Relaxed structures from a DFT study of Al(CH3)2ClF adsorbed on Al-terminated γ-TiAl(110)

They can include metastable forms and reference structures, such as a clean host or a free molecule. Learned potentials proposed many of the starting structures, and made any amorphous part.

A slab (Al49C2ClFH6Ti36), relaxed in rev-vdW-DF2 with the first 48 atoms held:
95
Lattice="12.1905 0 0 -4.0635 11.2331 0 0 0 27.5" pbc="T T F"
Al 0 1.404 6
Al 4.064 1.404 6
Al 8.127 1.404 6
Al 0 4.212 6
Al 4.064 4.212 6
Al 8.127 4.212 6
Al 0 7.021 6
Al 4.064 7.021 6
Al 8.127 7.021 6
Al 0 9.829 6
Al 4.064 9.829 6
Al 8.127 9.829 6
Ti 2.032 0 7.404
Ti 6.095 0 7.404
Ti 10.159 0 7.404
Ti 2.032 2.808 7.404
Ti 6.095 2.808 7.404
Ti 10.159 2.808 7.404
Ti -2.032 5.617 7.404
Ti 2.032 5.617 7.404
Ti 6.095 5.617 7.404
Ti -2.032 8.425 7.404
Ti 2.032 8.425 7.404
Ti 6.095 8.425 7.404
Al 0 1.404 8.808
Al 4.064 1.404 8.808
Al 8.127 1.404 8.808
Al 0 4.212 8.808
Al 4.064 4.212 8.808
Al 8.127 4.212 8.808
Al 0 7.021 8.808
Al 4.064 7.021 8.808
Al 8.127 7.021 8.808
Al 0 9.829 8.808
Al 4.064 9.829 8.808
Al 8.127 9.829 8.808
Ti 2.032 0 10.212
Ti 6.095 0 10.212
Ti 10.159 0 10.212
Ti 2.032 2.808 10.212
Ti 6.095 2.808 10.212
Ti 10.159 2.808 10.212
Ti -2.032 5.617 10.212
Ti 2.032 5.617 10.212
Ti 6.095 5.617 10.212
Ti -2.032 8.425 10.212
Ti 2.032 8.425 10.212
Ti 6.095 8.425 10.212
Al -0.003 1.391 11.625
Al 4.064 1.417 11.638
Al 8.13 1.411 11.638
Al -0.001 4.207 11.625
Al 4.055 4.218 11.647
Al 8.137 4.218 11.648
Al 0.001 7.027 11.623
Al 4.054 7.014 11.647
Al 8.135 7.014 11.647
Al 0.004 9.841 11.624
Al 4.06 9.822 11.637
Al 8.127 9.816 11.637
Ti 6.105 0.017 13.041
Ti 1.994 2.808 13.045
Ti 10.192 2.805 13.048
Ti -1.995 8.424 13.044
Ti 2.003 8.426 13.044
Ti -2.029 11.231 13.031
Ti 6.084 11.215 13.041
Ti 6.1 2.829 13.069
Ti -1.968 5.617 13.06
Ti 1.964 5.618 13.061
Ti 6.096 5.616 13.084
Ti 6.089 8.404 13.066
Al -0.004 1.361 14.343
Al 0.006 9.864 14.345
Al 4.053 1.42 14.362
Al 8.141 1.412 14.368
Al 4.013 4.217 14.38
Al 8.18 4.22 14.383
Al 4.016 7.013 14.379
Al 8.175 7.016 14.38
Al 4.048 9.82 14.369
Al 8.139 9.811 14.36
Al -0.003 4.18 14.531
Al 0.004 7.053 14.53
F 0.011 4.148 16.383
Cl -0.063 7.193 16.94
H 2.913 5.421 17.103
Al 0.473 5.127 17.845
C 2.419 5.033 18.01
H 2.766 3.996 18.156
H 10.315 4.828 18.84
H 2.792 5.623 18.863
C -0.848 4.75 19.229
H -0.726 3.734 19.638
H -0.764 5.45 20.075

A slab (Al49C2ClFH6Ti36), relaxed in rev-vdW-DF2 with the first 48 atoms held:
95
Lattice="12.1905 0 0 -4.0635 11.2331 0 0 0 27.5" pbc="T T F"
Al 0 1.404 6
Al 4.064 1.404 6
Al 8.127 1.404 6
Al 0 4.212 6
Al 4.064 4.212 6
Al 8.127 4.212 6
Al 0 7.021 6
Al 4.064 7.021 6
Al 8.127 7.021 6
Al 0 9.829 6
Al 4.064 9.829 6
Al 8.127 9.829 6
Ti 2.032 0 7.404
Ti 6.095 0 7.404
Ti 10.159 0 7.404
Ti 2.032 2.808 7.404
Ti 6.095 2.808 7.404
Ti 10.159 2.808 7.404
Ti -2.032 5.617 7.404
Ti 2.032 5.617 7.404
Ti 6.095 5.617 7.404
Ti -2.032 8.425 7.404
Ti 2.032 8.425 7.404
Ti 6.095 8.425 7.404
Al 0 1.404 8.808
Al 4.064 1.404 8.808
Al 8.127 1.404 8.808
Al 0 4.212 8.808
Al 4.064 4.212 8.808
Al 8.127 4.212 8.808
Al 0 7.021 8.808
Al 4.064 7.021 8.808
Al 8.127 7.021 8.808
Al 0 9.829 8.808
Al 4.064 9.829 8.808
Al 8.127 9.829 8.808
Ti 2.032 0 10.212
Ti 6.095 0 10.212
Ti 10.159 0 10.212
Ti 2.032 2.808 10.212
Ti 6.095 2.808 10.212
Ti 10.159 2.808 10.212
Ti -2.032 5.617 10.212
Ti 2.032 5.617 10.212
Ti 6.095 5.617 10.212
Ti -2.032 8.425 10.212
Ti 2.032 8.425 10.212
Ti 6.095 8.425 10.212
Al 0.003 1.411 11.638
Al 4.059 1.391 11.625
Al 8.128 1.417 11.638
Al 0.01 4.219 11.647
Al 4.062 4.207 11.625
Al 8.119 4.218 11.648
Al 0.008 7.015 11.647
Al 4.065 7.027 11.623
Al 8.118 7.014 11.647
Al -0.001 9.816 11.637
Al 4.068 9.842 11.624
Al 8.124 9.823 11.637
Ti 10.168 0.018 13.042
Ti 2.063 2.806 13.046
Ti 6.055 2.808 13.047
Ti 2.07 8.424 13.045
Ti 6.066 8.427 13.043
Ti -2.043 11.214 13.041
Ti 2.033 11.231 13.031
Ti 10.166 2.829 13.069
Ti -2.031 5.616 13.084
Ti 2.099 5.619 13.061
Ti 6.031 5.616 13.058
Ti -2.039 8.404 13.067
Al 4.059 1.362 14.343
Al 4.069 9.865 14.345
Al 0.015 1.412 14.369
Al 8.116 1.42 14.361
Al 0.053 4.221 14.382
Al 8.076 4.217 14.382
Al 0.046 7.017 14.377
Al 8.076 7.012 14.382
Al 0.011 9.811 14.36
Al 8.111 9.82 14.368
Al 4.062 4.181 14.532
Al 4.068 7.053 14.529
F 4.053 4.149 16.385
Cl 4.151 7.199 16.936
H 1.161 5.43 17.119
Al 3.609 5.136 17.847
C 1.664 5.055 18.027
H 1.315 4.022 18.194
H 5.964 4.84 18.831
H 1.302 5.66 18.874
C 4.937 4.758 19.222
H 4.821 3.742 19.632
H 4.854 5.458 20.069

A slab (Al49C2ClFH6Ti36), relaxed in rev-vdW-DF2 with the first 48 atoms held:
95
Lattice="12.1905 0 0 -4.0635 11.2331 0 0 0 27.5" pbc="T T F"
Al 0 1.404 6
Al 4.064 1.404 6
Al 8.127 1.404 6
Al 0 4.212 6
Al 4.064 4.212 6
Al 8.127 4.212 6
Al 0 7.021 6
Al 4.064 7.021 6
Al 8.127 7.021 6
Al 0 9.829 6
Al 4.064 9.829 6
Al 8.127 9.829 6
Ti 2.032 0 7.404
Ti 6.095 0 7.404
Ti 10.159 0 7.404
Ti 2.032 2.808 7.404
Ti 6.095 2.808 7.404
Ti 10.159 2.808 7.404
Ti -2.032 5.617 7.404
Ti 2.032 5.617 7.404
Ti 6.095 5.617 7.404
Ti -2.032 8.425 7.404
Ti 2.032 8.425 7.404
Ti 6.095 8.425 7.404
Al 0 1.404 8.808
Al 4.064 1.404 8.808
Al 8.127 1.404 8.808
Al 0 4.212 8.808
Al 4.064 4.212 8.808
Al 8.127 4.212 8.808
Al 0 7.021 8.808
Al 4.064 7.021 8.808
Al 8.127 7.021 8.808
Al 0 9.829 8.808
Al 4.064 9.829 8.808
Al 8.127 9.829 8.808
Ti 2.032 0 10.212
Ti 6.095 0 10.212
Ti 10.159 0 10.212
Ti 2.032 2.808 10.212
Ti 6.095 2.808 10.212
Ti 10.159 2.808 10.212
Ti -2.032 5.617 10.212
Ti 2.032 5.617 10.212
Ti 6.095 5.617 10.212
Ti -2.032 8.425 10.212
Ti 2.032 8.425 10.212
Ti 6.095 8.425 10.212
Al -0.009 1.397 11.647
Al 4.072 1.398 11.647
Al 8.128 1.41 11.623
Al -0.003 4.206 11.637
Al 4.063 4.2 11.637
Al 8.131 4.225 11.624
Al 0.003 7.027 11.638
Al 4.06 7.008 11.625
Al 8.128 7.034 11.638
Al 0.01 9.835 11.648
Al 4.062 9.823 11.625
Al 8.118 9.835 11.647
Ti 6.132 2.808 13.044
Ti 10.13 2.81 13.044
Ti -2.022 5.634 13.041
Ti 2.02 5.598 13.041
Ti 6.098 5.615 13.031
Ti 2.064 8.421 13.047
Ti 6.057 8.425 13.046
Ti 2.032 -0.001 13.084
Ti 6.159 0.001 13.059
Ti 10.091 0.001 13.061
Ti 2.025 2.788 13.066
Ti -2.027 8.445 13.069
Al 8.133 4.248 14.345
Al 4.059 6.978 14.343
Al -0.048 1.396 14.379
Al 4.112 1.399 14.381
Al -0.016 4.204 14.369
Al 4.075 4.195 14.36
Al 0.014 7.028 14.368
Al 8.116 7.037 14.362
Al 0.053 9.837 14.384
Al 8.076 9.834 14.38
Al 8.13 1.437 14.529
Al 4.06 9.797 14.531
F 4.067 9.765 16.383
Cl 8.065 1.58 16.938
H 6.964 11.019 17.125
Al 4.518 10.744 17.849
C 6.462 10.642 18.031
H 6.802 9.604 18.188
H 2.157 10.461 18.818
H 10.894 0.004 18.881
C 3.179 10.373 19.217
H 3.288 9.355 19.624
H 3.259 11.069 20.067

A slab (Al49C2ClFH6Ti36), relaxed in rev-vdW-DF2 with the first 48 atoms held:
95
Lattice="12.1905 0 0 -4.0635 11.2331 0 0 0 27.5" pbc="T T F"
Al 0 1.404 6
Al 4.064 1.404 6
Al 8.127 1.404 6
Al 0 4.212 6
Al 4.064 4.212 6
Al 8.127 4.212 6
Al 0 7.021 6
Al 4.064 7.021 6
Al 8.127 7.021 6
Al 0 9.829 6
Al 4.064 9.829 6
Al 8.127 9.829 6
Ti 2.032 0 7.404
Ti 6.095 0 7.404
Ti 10.159 0 7.404
Ti 2.032 2.808 7.404
Ti 6.095 2.808 7.404
Ti 10.159 2.808 7.404
Ti -2.032 5.617 7.404
Ti 2.032 5.617 7.404
Ti 6.095 5.617 7.404
Ti -2.032 8.425 7.404
Ti 2.032 8.425 7.404
Ti 6.095 8.425 7.404
Al 0 1.404 8.808
Al 4.064 1.404 8.808
Al 8.127 1.404 8.808
Al 0 4.212 8.808
Al 4.064 4.212 8.808
Al 8.127 4.212 8.808
Al 0 7.021 8.808
Al 4.064 7.021 8.808
Al 8.127 7.021 8.808
Al 0 9.829 8.808
Al 4.064 9.829 8.808
Al 8.127 9.829 8.808
Ti 2.032 0 10.212
Ti 6.095 0 10.212
Ti 10.159 0 10.212
Ti 2.032 2.808 10.212
Ti 6.095 2.808 10.212
Ti 10.159 2.808 10.212
Ti -2.032 5.617 10.212
Ti 2.032 5.617 10.212
Ti 6.095 5.617 10.212
Ti -2.032 8.425 10.212
Ti 2.032 8.425 10.212
Ti 6.095 8.425 10.212
Al -0.003 1.397 11.638
Al 4.063 1.391 11.638
Al 8.131 1.417 11.625
Al 0.003 4.219 11.638
Al 4.059 4.2 11.624
Al 8.128 4.225 11.637
Al 0.009 7.027 11.647
Al 4.062 7.014 11.623
Al 8.119 7.027 11.647
Al 0.009 9.823 11.647
Al 4.065 9.835 11.625
Al 8.117 9.823 11.648
Ti 6.133 -0.001 13.046
Ti 10.126 0.003 13.047
Ti 2.022 2.791 13.041
Ti 6.093 2.809 13.03
Ti 10.17 2.826 13.041
Ti 2.061 5.615 13.045
Ti 6.059 5.617 13.043
Ti -2.026 5.637 13.066
Ti -2.032 8.425 13.084
Ti 2.1 8.423 13.062
Ti 6.032 8.424 13.059
Ti -2.036 11.212 13.069
Al 8.131 1.446 14.343
Al 4.058 4.177 14.345
Al -0.014 1.396 14.368
Al 4.075 1.388 14.362
Al 0.016 4.221 14.369
Al 8.115 4.229 14.36
Al 0.048 7.028 14.379
Al 8.078 7.025 14.38
Al 0.05 9.824 14.38
Al 8.074 9.821 14.384
Al 4.061 6.987 14.529
Al 4.067 9.86 14.532
F 4.056 9.89 16.384
Cl 4.136 6.843 16.937
H 1.162 8.614 17.112
Al 3.603 8.908 17.846
C 1.658 8.998 18.02
H 1.31 10.034 18.172
H 5.957 9.203 18.829
H 1.289 8.403 18.87
C 4.932 9.283 19.223
H 4.815 10.299 19.633
H 4.852 8.583 20.07

A slab (Al49C2ClFH6Ti36), relaxed in rev-vdW-DF2 with the first 48 atoms held:
95
Lattice="12.1905 0 0 -4.0635 11.2331 0 0 0 27.5" pbc="T T F"
Al 0 1.404 6
Al 4.064 1.404 6
Al 8.127 1.404 6
Al 0 4.212 6
Al 4.064 4.212 6
Al 8.127 4.212 6
Al 0 7.021 6
Al 4.064 7.021 6
Al 8.127 7.021 6
Al 0 9.829 6
Al 4.064 9.829 6
Al 8.127 9.829 6
Ti 2.032 0 7.404
Ti 6.095 0 7.404
Ti 10.159 0 7.404
Ti 2.032 2.808 7.404
Ti 6.095 2.808 7.404
Ti 10.159 2.808 7.404
Ti -2.032 5.617 7.404
Ti 2.032 5.617 7.404
Ti 6.095 5.617 7.404
Ti -2.032 8.425 7.404
Ti 2.032 8.425 7.404
Ti 6.095 8.425 7.404
Al 0 1.404 8.808
Al 4.064 1.404 8.808
Al 8.127 1.404 8.808
Al 0 4.212 8.808
Al 4.064 4.212 8.808
Al 8.127 4.212 8.808
Al 0 7.021 8.808
Al 4.064 7.021 8.808
Al 8.127 7.021 8.808
Al 0 9.829 8.808
Al 4.064 9.829 8.808
Al 8.127 9.829 8.808
Ti 2.032 0 10.212
Ti 6.095 0 10.212
Ti 10.159 0 10.212
Ti 2.032 2.808 10.212
Ti 6.095 2.808 10.212
Ti 10.159 2.808 10.212
Ti -2.032 5.617 10.212
Ti 2.032 5.617 10.212
Ti 6.095 5.617 10.212
Ti -2.032 8.425 10.212
Ti 2.032 8.425 10.212
Ti 6.095 8.425 10.212
Al -0.002 1.4 11.627
Al 8.126 1.397 11.627
Al -0.008 4.213 11.63
Al 8.135 4.213 11.632
Al 0.001 7.026 11.626
Al 8.129 7.026 11.625
Al 0.006 9.842 11.633
Al 4.057 9.816 11.634
Al 8.127 9.829 11.632
Al 4.066 1.428 11.652
Al 4.065 4.212 11.669
Al 4.061 6.998 11.651
Ti 2.037 0.025 13.046
Ti 6.097 0.013 13.047
Ti 10.157 2.799 13.011
Ti -2.031 5.625 13.011
Ti -2.019 8.449 13.022
Ti 2.026 8.411 13.047
Ti 6.089 8.403 13.046
Ti 6.087 11.209 13.027
Ti 1.961 2.83 13.096
Ti 6.168 2.828 13.098
Ti 1.965 5.596 13.093
Ti 6.166 5.597 13.097
Al 8.162 7.05 14.346
Al -0.035 1.382 14.355
Al 4.067 1.435 14.371
Al 8.156 1.377 14.355
Al 4.064 4.212 14.392
Al -0.03 7.039 14.356
Al 4.058 6.992 14.371
Al 0 9.846 14.364
Al 4.059 9.81 14.362
Al 8.13 9.828 14.353
Al -0.129 4.216 14.556
Al 8.247 4.214 14.562
F 8.571 4.197 16.392
H -2.221 7.129 16.948
Cl -0.399 4.122 16.953
Al 9.673 4.689 17.757
C 9.61 6.641 17.869
H 8.585 7.004 18.055
H -1.954 7.012 18.697
H 9.415 2.375 18.843
C 9.337 3.416 19.196
H 8.329 3.545 19.621
H 10.055 3.534 20.023
